Relaxed structures: I4mm Pb2ZrTiO6(110) [perovskite (100)] on Fd-3m ZnAl2O4(100)

1 cell of Pb2ZrTiO6(110) on 1 of ZnAl2O4(100), with [1-11] along [011]; the film is strained by +0.3% and −2.7% in the plane and +1.1% along its normal. The learned potential PET-MAD placed the film on the substrate, for up to three pairs of terminations. DFT then relaxed up to 6 Å on each side of the interface, with the rest of the substrate held and the rest of the film rigid, and the same atoms of each slab alone.

The strained slab of I4mm Pb2ZrTiO6(110) [perovskite (100)] alone (30 O, 10 Pb, 5 Ti and 5 Zr atoms), relaxed in r2SCAN+rVV10:
50
Lattice="5.7 0 0 0 5.7 0 0 0 32" pbc="T T F"
O 0.585 0.13 6.868
O 3.268 0.127 6.869
O 0.551 2.91 6.919
O 3.312 2.904 6.933
Zr 4.774 4.476 6.949
Ti 1.922 1.606 7.055
Pb 1.917 4.539 8.586
O 1.921 1.47 8.858
Pb 4.766 1.8 8.9
O 4.796 4.339 8.915
O 3.449 0.077 10.944
O 0.345 2.856 10.899
O 3.413 2.972 10.911
Zr 1.923 1.618 10.959
Ti 4.781 4.502 10.951
O 0.56 5.642 10.974
Pb 4.737 1.857 12.902
O 4.799 4.252 12.898
O 1.958 1.402 13.013
Pb 1.889 4.707 13.007
O 0.632 0.03 14.984
O 3.243 0.045 14.989
Ti 1.929 1.647 14.989
O 0.493 2.809 14.986
O 3.368 2.824 14.991
Zr 4.767 4.474 14.988
O 1.949 1.402 16.962
Pb 1.887 4.707 16.966
Pb 4.739 1.857 17.071
O 4.808 4.252 17.077
O 3.482 2.88 19.048
O 3.343 5.659 19.05
Zr 1.917 1.624 19.052
O 0.393 2.896 19.053
Ti 4.779 4.497 19.052
O 0.518 5.674 19.055
Pb 4.806 1.804 20.998
O 4.816 4.267 21.031
O 1.899 1.383 21.146
Pb 1.847 4.651 21.053
O 0.187 2.546 23.031
Zr 4.73 4.477 23.136
O 0.849 5.458 23.059
Ti 1.931 1.64 23.169
O 3.043 3.135 23.217
O 3.501 0.366 23.267
O 1.576 1.425 25.01
Pb 4.994 1.887 25.094
O 5.186 4.185 25.122
Pb 1.763 4.773 25.071

The interface (18 Al, 66 O, 10 Pb, 5 Ti, 9 Zn and 5 Zr atoms), relaxed in r2SCAN+rVV10:
113
Lattice="5.7 0 0 0 5.7 0 0 0 51.84" pbc="T T F"
O 1.256 3.025 6.638
O 4.095 4.468 7.147
Al 5.627 3.745 7.314
Zn 2.728 3.066 7.779
O 5.605 1.133 8.816
Al 4.187 5.597 8.875
O 2.794 1.261 8.96
O 0.087 4.39 8.972
Al 1.339 0.062 9.186
O 2.712 4.457 9.203
Zn 5.699 2.673 10.023
O 4.083 0.008 10.879
O 1.557 0.072 10.99
Al 2.865 1.448 11.005
Al 2.824 4.289 11.041
O 1.567 2.847 11.149
O 4.112 2.855 11.131
Zn 5.629 0.003 12.051
O 2.85 1.587 12.931
O 2.85 4.113 12.931
Al 1.425 2.85 13.046
Al 4.275 2.85 13.046
O 0 1.587 13.16
O 0 4.113 13.16
Zn 2.85 0 14.053
O 1.263 2.85 14.946
O 4.437 2.85 14.946
Al 0 1.425 15.061
Al 0 4.275 15.061
O 1.263 0 15.176
O 4.437 0 15.176
Zn 2.85 2.85 16.069
O 0 1.263 16.962
O 0 4.437 16.962
Al 1.425 0 17.076
Al 4.275 0 17.076
O 2.85 1.263 17.191
O 2.85 4.437 17.191
Zn 0 2.85 18.084
O 1.587 0 18.977
O 4.113 0 18.977
Al 2.85 1.425 19.092
Al 2.85 4.275 19.092
O 1.587 2.85 19.206
O 4.113 2.85 19.206
Zn 5.694 0.018 20.077
O 2.851 1.574 21.018
O 2.854 4.127 21.012
Al 4.265 2.837 21.11
Al 1.437 2.864 21.093
O 0.024 1.601 21.19
O 5.685 4.113 21.161
Zn 2.88 5.692 22.245
O 1.236 2.9 22.962
Al 5.674 4.343 22.993
O 4.559 0.053 23.143
Al 0.049 1.406 23.06
O 4.476 2.85 23.083
O 1.257 5.652 23.404
Zn 2.822 2.867 24.166
O 3.063 4.477 25.141
O 1.718 1.726 25.239
Al 1.771 5.65 25.374
O 0.165 5.391 26.097
Zr 4.225 4.563 26.876
O 5.391 2.811 27.03
O 2.594 0.312 27.128
Ti 1.384 1.996 27.12
O 2.625 3.188 27.487
O 1.033 1.505 28.965
Pb 4.252 1.91 29.035
Pb 1.478 4.843 29.042
O 4.347 4.762 28.979
O 2.796 3.233 30.883
O 2.755 0.268 30.977
Zr 1.341 1.876 31.021
O 5.452 3.148 31.005
Ti 4.235 4.739 30.964
O 5.595 0.25 31.16
Pb 4.216 2.112 32.976
O 4.154 4.507 32.971
O 1.294 1.657 33.087
Pb 1.363 4.962 33.081
O 0.009 0.301 35.063
O 2.62 0.285 35.058
Ti 1.323 1.902 35.062
O 2.759 3.064 35.059
O 5.585 3.079 35.065
Zr 4.185 4.73 35.062
O 1.304 1.657 37.035
Pb 1.366 4.962 37.04
Pb 4.213 2.112 37.145
O 4.144 4.507 37.15
O 2.734 0.229 39.128
O 5.609 0.214 39.123
Zr 1.335 1.88 39.126
O 5.471 3.135 39.122
O 2.859 3.151 39.127
Ti 4.173 4.752 39.126
Pb 4.146 2.06 41.072
O 4.136 4.522 41.105
Pb 1.405 4.907 41.127
O 1.354 1.639 41.22
O 2.403 0.013 43.133
O 3.065 2.801 43.105
Ti 1.322 1.896 43.243
Zr 4.223 4.732 43.209
O 5.451 0.621 43.341
O 0.209 3.39 43.291
O 1.677 1.681 45.084
Pb 1.49 5.028 45.145
Pb 3.959 2.142 45.168
O 3.767 4.44 45.196

The interface (18 Al, 66 O, 10 Pb, 5 Ti, 9 Zn and 5 Zr atoms), relaxed in r2SCAN+rVV10:
113
Lattice="5.7 0 0 0 5.7 0 0 0 51.84" pbc="T T F"
O 1.256 3.025 6.56
O 4.095 4.468 7.069
Al 5.627 3.745 7.236
Zn 2.728 3.066 7.701
O 5.605 1.133 8.738
Al 4.187 5.597 8.797
O 2.794 1.261 8.882
O 0.087 4.39 8.894
Al 1.339 0.062 9.108
O 2.712 4.457 9.125
Zn 5.699 2.673 9.945
O 4.083 0.008 10.801
O 1.557 0.072 10.912
Al 2.865 1.448 10.927
Al 2.824 4.289 10.963
O 1.567 2.847 11.072
O 4.112 2.855 11.053
Zn 5.629 0.003 11.973
O 2.85 1.587 12.853
O 2.85 4.113 12.853
Al 1.425 2.85 12.968
Al 4.275 2.85 12.968
O 0 1.587 13.082
O 0 4.113 13.082
Zn 2.85 0 13.975
O 1.263 2.85 14.869
O 4.437 2.85 14.869
Al 0 1.425 14.983
Al 0 4.275 14.983
O 1.263 0 15.098
O 4.437 0 15.098
Zn 2.85 2.85 15.991
O 0 1.263 16.884
O 0 4.437 16.884
Al 1.425 0 16.998
Al 4.275 0 16.998
O 2.85 1.263 17.113
O 2.85 4.437 17.113
Zn 0 2.85 18.006
O 1.587 0 18.899
O 4.113 0 18.899
Al 2.85 1.425 19.014
Al 2.85 4.275 19.014
O 1.587 2.85 19.128
O 4.113 2.85 19.128
Zn 5.697 5.699 19.987
O 2.848 1.569 20.944
O 2.846 4.132 20.944
Al 1.447 2.849 21.029
Al 4.268 2.852 21.015
O 0.027 1.59 21.08
O 0.03 4.11 21.082
Zn 2.828 0.002 22.212
Al 5.669 1.387 22.916
O 1.211 2.849 22.946
O 4.482 2.851 22.906
Al 5.673 4.311 22.921
O 4.536 5.697 23.03
O 1.185 0.004 23.439
Zn 2.901 2.848 24.047
O 2.913 1.396 25.185
O 2.826 4.262 25.222
Al 1.953 0.006 25.259
O 1.119 0.058 26.805
Pb 4.482 0.349 27.149
Pb 2.035 2.906 27.056
O 4.408 2.679 27.208
O 2.873 1.464 28.992
Ti 4.469 2.927 29.036
O 3.019 4.242 28.976
Zr 1.515 0.019 29.061
O 5.56 1.222 29.146
O 0.179 4.073 29.179
O 4.252 2.661 31.049
Pb 4.363 0.264 31.087
Pb 1.628 3.101 31.144
O 1.57 5.58 31.131
Ti 1.53 0.089 33.114
O 0.091 1.266 33.116
O 2.966 1.251 33.111
Zr 4.392 2.917 33.113
O 0.216 4.188 33.114
O 2.827 4.172 33.109
Pb 1.573 3.149 35.091
O 1.51 5.544 35.087
Pb 4.42 0.299 35.196
O 4.351 2.694 35.202
Zr 1.542 0.067 37.177
O 3.066 1.338 37.178
O 5.677 1.322 37.173
Ti 4.38 2.939 37.178
O 0.116 4.101 37.175
O 2.941 4.116 37.18
Pb 4.423 0.299 39.155
O 4.36 2.694 39.151
Pb 1.57 3.149 39.26
O 1.501 5.544 39.266
Ti 1.533 0.1 41.209
O 0.087 1.268 41.196
O 2.906 1.319 41.201
Zr 4.389 2.904 41.209
O 2.849 4.21 41.236
O 0.23 4.179 41.269
Pb 1.547 3.114 43.232
O 1.531 5.623 43.25
O 4.355 2.77 43.303
Pb 4.393 0.145 43.6
Ti 4.377 2.913 45.108
Zr 1.536 0.074 45.215
O 0.021 1.435 45.276
O 3.04 1.423 45.304
O 0.043 4.218 45.253
O 2.986 4.202 45.258

The strained slab of I4mm Pb2ZrTiO6(110) [perovskite (100)] alone (30 O, 10 Pb, 5 Ti and 5 Zr atoms), relaxed in r2SCAN+rVV10:
50
Lattice="5.7 0 0 0 5.7 0 0 0 32" pbc="T T F"
Pb 4.186 0.345 6.929
Pb 1.71 3.17 6.904
O 1.907 5.465 6.875
O 3.995 2.702 6.987
O 0.221 1.664 8.737
Ti 4.352 2.923 8.825
O 5.452 4.434 8.766
Zr 1.45 0.067 8.858
O 3.261 1.056 8.932
O 2.61 3.845 8.964
O 4.299 2.676 10.844
Pb 4.272 0.227 10.935
Pb 1.572 3.079 10.993
O 1.546 5.55 10.959
Ti 1.515 0.08 12.941
O 2.95 1.242 12.938
O 0.075 1.257 12.943
Zr 4.376 2.907 12.94
O 0.2 4.178 12.941
O 2.812 4.163 12.936
Pb 1.557 3.14 14.918
O 1.495 5.535 14.914
Pb 4.404 0.29 15.023
O 4.335 2.685 15.029
Zr 1.526 0.057 17.004
O 3.05 1.329 17.005
O 5.662 1.313 17
Ti 4.365 2.93 17.005
O 0.101 4.092 17.002
O 2.925 4.107 17.007
Pb 4.407 0.29 18.982
O 4.345 2.685 18.978
Pb 1.554 3.14 19.087
O 1.485 5.535 19.093
Ti 1.518 0.091 21.036
O 0.072 1.259 21.023
O 2.891 1.31 21.028
Zr 4.374 2.895 21.036
O 0.215 4.17 21.096
O 2.834 4.201 21.063
O 4.34 2.761 23.13
Pb 1.532 3.105 23.059
O 1.515 5.614 23.077
Pb 4.377 0.136 23.427
Ti 4.362 2.904 24.935
Zr 1.52 0.065 25.042
O 0.005 1.426 25.103
O 3.025 1.414 25.131
O 0.027 4.209 25.08
O 2.971 4.192 25.085
